Relaxed structures: P-4m2 AlInAs2(001) [zincblende (100)] on P63/mmc YCuO2(11-22)

4 cells of AlInAs2(001) on 1 of YCuO2(11-22), with [1-10] along [1-100]; the film is strained by +4.1% and +1.5% in the plane and −3.1% along its normal. The learned potential PET-MAD placed the film on the substrate, for up to three pairs of terminations. DFT then relaxed up to 6 Å on each side of the interface, with the rest of the substrate held and the rest of the film rigid, and the same atoms of each slab alone.

The interface (16 Al, 32 As, 22 Cu, 16 In, 44 O and 22 Y atoms), relaxed in r2SCAN+rVV10:
152
Lattice="6.0948 0 0 0 11.8803 0 0 0 53.76" pbc="T T F"
O 0.979 6.693 6.728
Cu 1.133 8.359 7.311
O 1.173 10.129 7.702
Y 5.937 5.588 7.959
Y 3.039 11.124 8.04
O 4.909 0.304 8.343
O 3.962 6.238 8.313
Cu 3.879 7.962 8.752
Cu 4.952 2.003 8.889
O 5.035 3.776 9.245
O 4.029 9.686 9.271
Y 6.091 10.678 9.476
Y 3.103 4.872 9.706
O 1.004 5.669 9.867
O 2.049 11.663 9.89
Cu 2.096 1.5 10.44
Cu 1.038 7.432 10.375
O 2.066 3.236 10.931
O 1.016 9.149 10.953
Y 0.016 4.115 11.234
Y 3.045 10.121 11.289
O 4.107 5.165 11.601
O 5.08 11.089 11.566
Cu 5.071 0.938 12.093
Cu 4.087 6.889 12.133
O 5.079 2.67 12.636
O 4.063 8.61 12.636
Y 3.047 3.648 12.94
Y 0 9.588 12.94
O 1.016 4.626 13.243
O 2.032 10.566 13.243
Cu 2.032 0.417 13.78
Cu 1.016 6.357 13.78
O 2.032 2.148 14.317
O 1.016 8.089 14.317
Y 0 3.127 14.62
Y 3.047 9.067 14.62
O 4.063 4.105 14.923
O 5.079 10.045 14.923
Cu 4.063 5.836 15.46
Cu 5.079 11.776 15.46
O 5.079 1.627 15.997
O 4.063 7.568 15.997
Y 3.047 2.606 16.3
Y 0 8.546 16.3
O 1.016 3.584 16.604
O 2.032 9.524 16.604
Cu 1.016 5.315 17.141
Cu 2.032 11.255 17.141
O 2.032 1.106 17.678
O 1.016 7.046 17.678
Y 0 2.085 17.981
Y 3.047 8.025 17.981
O 4.063 3.063 18.284
O 5.079 9.003 18.284
Cu 4.063 4.794 18.821
Cu 5.079 10.734 18.821
O 5.079 0.585 19.358
O 4.063 6.525 19.358
Y 3.047 1.563 19.662
Y 0 7.503 19.662
O 2.039 8.486 19.949
O 0.997 2.502 20.007
Cu 1.012 4.232 20.542
Cu 2.015 10.182 20.555
O 1.002 5.972 21.005
O 2.002 0.045 21.053
Y 3.076 6.954 21.292
Y 6.044 1.039 21.388
O 5.086 8.026 21.578
O 4.014 2.013 21.699
Cu 3.971 3.764 22.238
Cu 5.098 9.705 22.345
O 4.047 5.502 22.779
Y 2.946 0.429 22.965
Y 0.015 6.417 23.041
O 5.033 11.476 22.964
O 1.934 7.58 23.088
O 1.008 1.523 23.344
Cu 1.776 9.32 23.493
Cu 1.239 3.306 23.64
O 1.39 4.992 24.305
O 1.861 10.936 24.286
O 4.884 7.652 24.369
Y 3.118 6.543 24.629
Y 0.04 0.056 24.858
Cu 5.584 8.904 25.456
In 1.924 4.243 26.346
In 2.379 9.708 26.29
O 0.228 10.338 26.478
As 1.191 7.447 26.724
As 3.784 11.784 26.84
As 0.583 2.182 26.991
As 4.248 5.305 27.018
Al 5.417 10.332 28.032
Al 2.294 1.056 28.36
Al 5.47 3.767 28.419
Al 2.762 6.752 28.385
As 4.149 8.498 29.513
As 0.977 5.349 29.614
As 0.933 11.327 29.627
As 3.928 2.367 29.688
In 5.531 0.932 31.17
In 2.484 3.902 31.17
In 5.531 6.872 31.17
In 2.484 9.842 31.17
As 0.959 2.419 32.722
As 4.006 5.389 32.722
As 0.959 8.359 32.722
As 4.006 11.329 32.722
Al 2.482 0.931 34.028
Al 5.529 3.901 34.028
Al 2.482 6.871 34.028
Al 5.529 9.841 34.028
As 4.006 2.416 35.332
As 0.958 5.386 35.332
As 4.006 8.357 35.332
As 0.958 11.327 35.332
In 5.531 0.932 36.886
In 2.484 3.902 36.886
In 5.531 6.872 36.886
In 2.484 9.842 36.886
As 0.959 2.419 38.438
As 4.006 5.389 38.438
As 0.959 8.359 38.438
As 4.006 11.329 38.438
Al 2.482 0.931 39.744
Al 5.529 3.901 39.744
Al 2.482 6.871 39.744
Al 5.529 9.841 39.744
As 4.006 2.416 41.048
As 0.958 5.386 41.048
As 4.006 8.357 41.048
As 0.958 11.327 41.048
In 5.531 0.932 42.602
In 2.484 3.902 42.602
In 5.531 6.872 42.602
In 2.484 9.842 42.602
As 0.956 2.403 44.155
As 4.017 5.398 44.156
As 0.956 8.344 44.155
As 4.017 11.338 44.156
Al 2.486 0.931 45.492
Al 5.533 3.898 45.477
Al 2.486 6.871 45.492
Al 5.533 9.838 45.477
As 3.77 2.67 46.871
As 1.2 5.134 46.872
As 3.77 8.61 46.871
As 1.2 11.074 46.872
In 5.523 0.924 47.031
In 5.523 6.864 47.031

The strained slab of P-4m2 AlInAs2(001) [zincblende (100)] alone (16 Al, 32 As and 16 In atoms), relaxed in r2SCAN+rVV10:
64
Lattice="6.0948 0 0 0 11.8803 0 0 0 33.6" pbc="T T F"
In 2.463 3.934 6.574
In 2.465 9.873 6.573
As 0.705 2.2 6.817
As 4.221 5.667 6.816
As 0.706 8.139 6.816
As 4.223 11.606 6.817
Al 2.465 0.963 8.215
Al 5.51 3.934 8.201
Al 2.465 6.903 8.217
Al 5.513 9.873 8.201
As 3.984 2.455 9.536
As 0.943 5.411 9.536
As 3.985 8.396 9.537
As 0.943 11.351 9.536
In 5.511 0.963 11.087
In 2.464 3.933 11.087
In 5.511 6.903 11.087
In 2.464 9.873 11.087
As 0.939 2.45 12.639
As 3.986 5.42 12.639
As 0.939 8.39 12.639
As 3.986 11.36 12.639
Al 2.462 0.962 13.945
Al 5.509 3.932 13.945
Al 2.462 6.902 13.945
Al 5.509 9.872 13.945
As 3.986 2.447 15.249
As 0.938 5.417 15.249
As 3.986 8.387 15.249
As 0.938 11.358 15.249
In 5.511 0.963 16.803
In 2.464 3.933 16.803
In 5.511 6.903 16.803
In 2.464 9.873 16.803
As 0.939 2.45 18.355
As 3.986 5.42 18.355
As 0.939 8.39 18.355
As 3.986 11.36 18.355
Al 2.462 0.962 19.661
Al 5.509 3.932 19.661
Al 2.462 6.902 19.661
Al 5.509 9.872 19.661
As 3.986 2.447 20.965
As 0.938 5.417 20.965
As 3.986 8.387 20.965
As 0.938 11.358 20.965
In 5.511 0.963 22.519
In 2.464 3.933 22.519
In 5.511 6.903 22.519
In 2.464 9.873 22.519
As 0.936 2.434 24.072
As 3.997 5.429 24.074
As 0.936 8.374 24.072
As 3.997 11.369 24.074
Al 2.466 0.962 25.409
Al 5.513 3.929 25.395
Al 2.466 6.902 25.409
Al 5.513 9.869 25.395
As 3.75 2.701 26.788
As 1.18 5.165 26.789
As 3.75 8.641 26.788
As 1.18 11.105 26.789
In 5.503 0.954 26.948
In 5.503 6.895 26.948
